Relaxed structures from a DFT study of the aqueous oxidation of the Ge-Si bond of Ge(GeH3)(SiH3)(OH)-SiH3 (a cluster model of SiGe) by HO2⁻; 3 further explicit waters, multistep oxidation

They can include metastable forms and fragments. Learned potentials proposed many of the starting structures.

The reactants' complex (2 Ge, 17 H, 6 O and 2 Si atoms, charge -1, singlet), relaxed in B3LYP-D4 in a continuum of water:
27
pbc="F F F"
O 0.164 -0.952 0.221
Ge 0.539 0.382 -0.92
Si -0.801 0.122 -2.901
Ge 0.053 2.521 0.183
Si 2.876 0.277 -1.486
O -2.271 -1.651 0.238
O -2.949 -0.381 0.392
O 1.852 -2.956 0.177
O 0.27 -0.21 2.7
O -2.386 0.171 2.98
H -2.811 -0.176 1.356
H -0.345 1.065 -3.958
H -2.24 0.385 -2.637
H -0.672 -1.264 -3.43
H 0.914 2.69 1.456
H 0.352 3.717 -0.749
H -1.429 2.608 0.606
H 3.193 -0.942 -2.279
H 3.268 1.465 -2.293
H 3.711 0.257 -0.254
H -1.269 -1.371 0.204
H 1.196 -2.187 0.168
H 1.893 -3.254 -0.743
H 0.27 -0.491 1.718
H 0.731 0.643 2.715
H -2.712 -0.508 3.589
H -1.398 0.04 2.948

The products' complex (2 Ge, 17 H, 6 O and 2 Si atoms, charge -1, singlet), relaxed in B3LYP-D4 in a continuum of water:
27
pbc="F F F"
O 0.134 1.222 -0.949
Ge 0.343 -0.458 -1.597
Si 1.55 -0.23 -3.656
Ge -1.806 -1.632 -1.521
Si -2.355 1.319 1.785
O -0.823 0.91 1.497
O 3.221 0.561 0.791
O 0.018 -1.554 1.841
O 1.401 1.918 2.445
O 1.505 -1.29 -0.449
H 2.598 1.038 1.386
H 0.74 0.561 -4.616
H 2.838 0.465 -3.401
H 1.815 -1.574 -4.227
H -2.408 -1.562 -0.106
H -2.785 -0.976 -2.515
H -1.614 -3.11 -1.916
H -2.478 2.48 2.722
H -3.141 0.203 2.399
H -3.088 1.709 0.54
H 2.653 -0.084 0.314
H -0.35 -0.621 1.731
H -0.728 -2.139 1.641
H 1.482 1.632 3.367
H -0.262 1.162 -0.027
H 1.024 -1.505 0.391
H 0.515 1.553 2.134

An intermediate (2 Ge, 17 H, 6 O and 2 Si atoms, charge -1, singlet), relaxed in B3LYP-D4 in a continuum of water:
27
pbc="F F F"
O -1.214 -0.491 -0.066
Ge 0.041 -1.654 0.913
Si -0.695 -0.922 3.15
Ge 2.003 -0.067 0.988
Si 1.534 -0.993 -3.149
O 0.438 0.209 -2.691
O -0.871 -0.419 -2.576
O -3.714 -1.395 0.435
O 0.697 2.603 -1.296
O -1.128 2.181 0.716
H -1.209 0.442 0.252
H -0.786 0.555 3.395
H 0.208 -1.443 4.226
H -2.055 -1.443 3.506
H 2.684 0.181 -0.393
H 1.807 1.372 1.563
H 3.155 -0.662 1.859
H 1.606 -2.047 -2.116
H 1.111 -1.57 -4.445
H 2.806 -0.25 -3.279
H -1.005 -0.448 -1.547
H -3.721 -1.58 1.385
H -2.796 -1.057 0.256
H 0.621 1.756 -1.788
H 1.575 2.563 -0.885
H -0.642 2.173 1.555
H -0.45 2.406 0.032

An intermediate (2 Ge, 17 H, 6 O and 2 Si atoms, charge -1, singlet), relaxed in B3LYP-D4 in a continuum of water:
27
pbc="F F F"
O -1.244 0.281 0.194
Ge 0.357 -0.673 0.454
Si -0.277 -2.362 2.043
Ge 1.872 0.905 1.563
Si 1.184 -1.51 -1.652
O 0.045 -0.316 -2.619
O -1.381 -0.523 -2.392
O -3.384 -0.34 1.727
O 0.545 2.294 -2.38
O -0.733 2.959 -0.085
H -1.083 1.258 0.17
H -0.671 -1.779 3.353
H 0.872 -3.278 2.274
H -1.417 -3.172 1.534
H 2.45 1.93 0.562
H 1.14 1.69 2.675
H 3.059 0.159 2.212
H 0.469 -2.686 -2.24
H 2.232 -0.772 -2.435
H 2.217 -2.371 -0.86
H -1.497 -0.174 -1.468
H -3.731 -1.16 1.345
H -2.607 -0.109 1.156
H 0.371 1.311 -2.467
H 1.509 2.371 -2.317
H -0.089 3.274 0.567
H -0.207 2.793 -0.911

An intermediate (2 Ge, 17 H, 6 O and 2 Si atoms, charge -1, singlet), relaxed in B3LYP-D4 in a continuum of water:
27
pbc="F F F"
O 1.36 1.188 0.236
Ge -0.523 1.455 0.695
Si -0.042 2.893 2.626
Ge -0.786 -0.568 2.169
Si 0.356 -1.414 -2.343
O -0.196 -0.275 -3.521
O -1.632 -0.449 -3.691
O -2.444 1.604 -2.153
O 1.39 -2.847 -0.705
O 2.552 -1.058 0.951
H 2.101 -0.196 0.696
H 1.04 2.417 3.547
H -1.248 3.089 3.491
H 0.379 4.274 2.227
H 0.364 -0.871 3.183
H -2.061 -0.457 3.06
H -0.974 -1.916 1.409
H -0.477 -1.109 -1.169
H 0.086 -2.733 -2.953
H 1.759 -0.954 -2.353
H -1.988 0.299 -3.131
H 1.447 1.281 -0.724
H -3.369 1.531 -1.867
H 0.72 -3.333 -0.201
H 1.816 -2.235 -0.043
H 2.291 -1.211 1.872
H -1.922 1.598 -1.309
